Relaxed structures: Pd(111) on NaTaO3(120) (orthorhombic perovskite structure)

The metal film is strained to fit the substrate, and the learned potential PET-MAD placed it. DFT then relaxed the substrate's upper half and the film's two nearest planes, with the rest of the film rigid.

The substrate's slab alone (12 Na, 36 O and 12 Ta atoms), relaxed in r2SCAN+rVV10:
60
Lattice="0 5.4348 0 -13.4578 0 0 0 0 29.4345" pbc="T T F"
O -7.505 2.394 5.5
O -0.742 2.778 5.554
Na -9.677 2.643 6.118
Na -2.933 2.764 6.199
O -9.87 4.863 6.743
O -3.122 0.544 6.775
O -5.266 4.085 6.869
Ta -13.196 2.761 7.011
Ta -6.6 2.755 6.979
O -11.685 1.618 7.057
O -12.685 4.512 7.476
O -5.806 1.216 7.7
Ta -10.954 5.404 8.044
Ta -4.253 5.406 8.034
Na -1.227 0.015 8.257
O -7.878 3.179 8.258
O -0.876 2.279 8.396
Na -7.748 0.028 8.475
O -3.192 3.898 8.657
O -9.702 1.158 8.953
O -10.445 3.878 9.247
O -3.39 1.219 9.373
O -5.603 4.974 9.793
O -12.241 0.422 9.888
Na -12.334 2.703 10.043
Ta -9.039 2.717 9.982
Ta -2.276 2.718 9.986
Na -5.39 2.648 10.107
O -1.087 4.294 10.298
O -7.465 1.577 10.545
O -8.152 4.29 10.796
O -1.101 1.557 11.024
Na -10.237 5.357 11.239
Ta -13.341 0 11.332
Ta -6.576 0.001 11.334
Na -3.272 5.425 11.277
O -3.372 3.147 11.428
O -10.004 2.263 11.531
O -12.273 3.909 11.936
O -5.16 1.156 12.066
O -5.926 3.87 12.37
O -12.375 1.151 12.657
Na -7.917 2.784 12.848
O -1.269 5.009 12.947
O -7.706 0.48 13.063
Na -0.954 2.734 13.052
Ta -11.379 2.704 13.28
Ta -4.676 2.678 13.274
O -9.938 4.11 13.522
O -2.939 1.797 13.847
Ta -2.436 0.045 14.313
Ta -9.017 0.101 14.316
O -3.942 4.334 14.251
O -10.219 1.549 14.456
O -12.542 3.206 14.544
O -5.748 2.134 14.581
Na -12.755 5.396 15.15
Na -5.962 5.326 15.167
O -1.464 0.052 15.792
O -8.145 5.051 15.779

The substrate's slab alone (12 Na, 36 O and 12 Ta atoms), relaxed in r2SCAN+rVV10:
60
Lattice="0 5.4348 0 -13.4578 0 0 0 0 29.4345" pbc="T T F"
O -7.505 2.394 5.5
O -0.742 2.778 5.554
Na -9.677 2.643 6.118
Na -2.933 2.764 6.199
O -9.87 4.863 6.743
O -3.122 0.544 6.775
O -5.266 4.085 6.869
Ta -13.196 2.761 7.011
Ta -6.6 2.755 6.979
O -11.685 1.618 7.057
O -12.685 4.512 7.476
O -5.806 1.216 7.7
Ta -10.954 5.404 8.044
Ta -4.253 5.406 8.034
Na -1.227 0.015 8.257
O -7.878 3.179 8.258
O -0.876 2.279 8.396
Na -7.748 0.028 8.475
O -3.192 3.898 8.657
O -9.702 1.158 8.953
O -10.445 3.878 9.247
O -3.39 1.219 9.373
O -5.603 4.974 9.793
O -12.241 0.422 9.888
Na -12.334 2.703 10.043
Ta -9.039 2.717 9.982
Ta -2.276 2.718 9.986
Na -5.39 2.648 10.107
O -1.087 4.294 10.298
O -7.465 1.577 10.545
O -8.15 4.285 10.798
O -1.111 1.55 11.015
Na -10.223 5.365 11.213
Ta -6.574 0.001 11.337
Ta -13.34 5.434 11.332
Na -3.271 5.428 11.279
O -3.373 3.147 11.429
O -10.014 2.254 11.523
O -12.225 3.939 11.944
O -5.169 1.164 12.07
O -5.91 3.881 12.374
O -12.432 1.192 12.65
Na -7.868 2.751 12.836
O -1.271 4.989 12.932
O -7.738 0.469 13.06
Na -0.934 2.726 13.052
Ta -11.362 2.692 13.284
Ta -4.658 2.686 13.275
O -9.817 3.945 13.611
O -2.927 1.787 13.837
Ta -9.017 0.043 14.335
Ta -2.413 0.041 14.311
O -3.922 4.33 14.266
O -10.349 1.375 14.446
O -12.493 3.259 14.544
O -5.737 2.145 14.578
Na -12.685 0.036 15.134
Na -5.94 5.361 15.19
O -1.414 0.065 15.772
O -8.114 5.114 15.812

The strained film alone (48 Pd atoms), relaxed in r2SCAN+rVV10:
48
Lattice="0 5.4348 0 -13.4578 0 0 0 0 29.4345" pbc="T T F"
Pd -11.849 0.925 17.652
Pd -7.363 0.925 17.652
Pd -2.877 0.925 17.652
Pd -9.606 2.284 17.652
Pd -5.12 2.284 17.652
Pd -0.634 2.284 17.652
Pd -11.849 3.643 17.652
Pd -7.363 3.643 17.652
Pd -2.877 3.643 17.652
Pd -9.606 5.002 17.652
Pd -5.12 5.002 17.652
Pd -0.634 5.001 17.652
Pd -10.268 0.926 19.979
Pd -5.782 0.926 19.979
Pd -1.296 0.926 19.979
Pd -12.511 2.285 19.979
Pd -8.025 2.285 19.979
Pd -3.539 2.285 19.979
Pd -10.268 3.643 19.979
Pd -5.782 3.643 19.979
Pd -1.296 3.643 19.979
Pd -12.511 5.002 19.979
Pd -8.025 5.002 19.979
Pd -3.539 5.002 19.979
Pd -13.196 0.927 22.301
Pd -8.71 0.927 22.301
Pd -4.224 0.927 22.301
Pd -10.953 2.286 22.301
Pd -6.467 2.286 22.301
Pd -1.981 2.286 22.301
Pd -13.196 3.645 22.301
Pd -8.71 3.645 22.301
Pd -4.224 3.645 22.301
Pd -10.953 5.003 22.301
Pd -6.467 5.003 22.301
Pd -1.981 5.003 22.301
Pd -11.7 0.927 24.548
Pd -7.214 0.927 24.548
Pd -2.728 0.927 24.548
Pd -9.457 2.286 24.548
Pd -4.971 2.286 24.548
Pd -0.486 2.286 24.548
Pd -11.7 3.645 24.548
Pd -7.214 3.645 24.548
Pd -2.728 3.645 24.548
Pd -9.457 5.003 24.548
Pd -4.971 5.003 24.548
Pd -0.486 5.003 24.548
